Relaxed point defects in HfNi3 (I4/mmm)

Each is one defect in a periodic cell, named by the atoms that it adds and removes. Nearby atoms may have rearranged, and its site needn't be the most stable one. Unless it was free, the lattice is the bulk crystal's, which may come from another functional.

One Hf vacancy (Hf17Ni54, net moment 2.4 μB), relaxed in r2SCAN:
71
Lattice="5.5397 5.5397 7.4061 5.5397 -5.5397 7.4061 22.159 0 14.8122" pbc="T T T"
Ni 3.694 -1.841 3.715
Ni 5.54 0 3.727
Ni 3.694 1.841 3.715
Hf 5.54 -1.878 5.565
Ni 7.389 0 5.591
Hf 5.54 1.878 5.565
Ni 7.39 -1.85 7.408
Ni 5.54 0 7.406
Ni 9.231 0 7.412
Ni 7.39 1.85 7.408
Ni 7.327 -3.752 9.22
Ni 7.384 0 9.211
Ni 11.079 0 9.2
Ni 7.327 3.752 9.22
Hf 9.204 -1.875 9.284
Hf 9.204 1.875 9.284
Ni 12.926 -3.699 11.121
Ni 11.079 -1.849 11.1
Ni 14.778 -1.846 11.121
Ni 9.231 0 11.1
Ni 12.928 0 11.1
Ni 16.619 0 11.133
Ni 11.079 1.849 11.1
Ni 14.778 1.846 11.121
Ni 12.926 3.699 11.121
Hf 14.781 -3.702 12.924
Hf 11.079 0 12.939
Hf 14.781 3.702 12.924
Ni 12.928 -1.848 13.019
Ni 16.619 -1.85 12.997
Hf 14.741 0 12.971
Hf 18.498 0 12.971
Ni 12.928 1.848 13.019
Ni 16.619 1.85 12.997
Ni 16.619 -3.691 14.818
Ni 14.77 -1.85 14.814
Ni 18.469 -1.85 14.814
Ni 16.619 0 14.812
Ni 14.77 1.85 14.814
Ni 18.469 1.85 14.814
Ni 16.619 3.691 14.818
Ni 12.869 0 14.871
Ni 20.369 0 14.871
Ni 16.619 -1.844 16.617
Ni 20.371 -1.788 16.626
Ni 16.619 1.844 16.617
Ni 20.371 1.788 16.626
Hf 18.495 -3.664 16.69
Hf 14.773 0 16.694
Hf 18.466 0 16.694
Hf 18.495 3.664 16.69
Ni 22.159 -1.724 18.442
Ni 20.435 0 18.442
Ni 23.883 0 18.442
Ni 22.159 1.724 18.442
Ni 24 -3.694 18.527
Ni 24 3.694 18.527
Hf 23.997 -1.838 20.33
Hf 23.997 1.838 20.33
Ni 25.85 -3.691 20.425
Ni 22.159 0 20.416
Ni 25.849 0 20.403
Ni 25.85 3.691 20.425
Ni 25.849 -1.85 22.22
Ni 24.007 0 22.225
Ni 25.849 1.85 22.22
Ni 27.699 -3.75 22.277
Ni 27.699 3.75 22.277
Ni 25.855 0 24.023
Hf 27.699 -1.846 24.1
Hf 27.699 1.846 24.1

One Ni vacancy (Hf18Ni53), relaxed in r2SCAN:
71
Lattice="5.5397 5.5397 7.4061 5.5397 -5.5397 7.4061 22.159 0 14.8122" pbc="T T T"
Ni 5.54 0.001 3.707
Hf 5.54 -1.84 5.543
Hf 5.54 1.847 5.545
Ni 7.394 0.013 5.614
Ni 7.366 -1.846 7.437
Ni 9.233 0.02 7.375
Ni 7.414 1.847 7.376
Ni 7.424 -3.693 9.214
Ni 7.373 -0.008 9.199
Ni 11.079 0.019 9.18
Ni 7.373 3.701 9.199
Hf 9.249 -1.826 9.272
Hf 9.226 1.847 9.269
Ni 9.23 -3.693 11.098
Ni 11.079 -1.848 11.113
Ni 14.71 -1.784 11.109
Ni 9.258 0.025 11.109
Ni 12.901 0.025 11.109
Ni 16.619 -0.003 11.121
Ni 11.079 1.847 11.109
Ni 9.258 3.668 11.109
Ni 12.901 3.668 11.109
Hf 14.848 -3.693 12.818
Hf 11.079 -0.007 12.949
Hf 14.752 0.016 12.946
Hf 18.486 0.016 12.946
Hf 14.752 3.677 12.946
Ni 12.934 -1.86 13.02
Ni 16.619 -1.809 13.004
Ni 12.907 1.847 13.038
Ni 16.619 1.847 13.013
Ni 16.619 -3.693 14.761
Ni 14.772 -1.867 14.781
Ni 18.466 -1.867 14.781
Ni 12.906 0 14.843
Ni 16.619 0.005 14.807
Ni 20.333 0 14.843
Ni 14.778 1.847 14.818
Ni 18.461 1.847 14.818
Ni 16.619 3.688 14.807
Ni 16.619 -1.865 16.586
Ni 20.326 -1.838 16.605
Ni 16.619 1.847 16.611
Ni 20.275 1.847 16.62
Hf 18.472 -3.693 16.675
Hf 14.789 -0.021 16.678
Hf 18.45 -0.021 16.678
Hf 18.45 3.714 16.678
Hf 22.159 0.075 16.806
Ni 20.313 -3.693 18.512
Ni 22.159 -1.844 18.527
Ni 20.25 -0.062 18.515
Ni 24.068 -0.062 18.515
Ni 18.469 1.847 18.504
Hf 23.93 1.847 20.224
Ni 25.871 -3.693 20.444
Hf 24.026 -1.863 20.352
Ni 22.159 -0.038 20.411
Ni 25.844 0.013 20.426
Ni 25.844 3.68 20.426
Ni 25.873 -1.846 22.249
Ni 24.006 0.02 22.187
Ni 27.699 -0.028 22.248
Ni 25.824 1.847 22.188
Ni 27.699 3.721 22.248
Ni 27.699 -3.693 22.27
Ni 25.866 -0.008 24.011
Hf 27.699 1.847 24.079
Hf 27.699 -1.922 24.212
Ni 29.608 -1.784 25.921
Ni 29.544 1.847 25.918
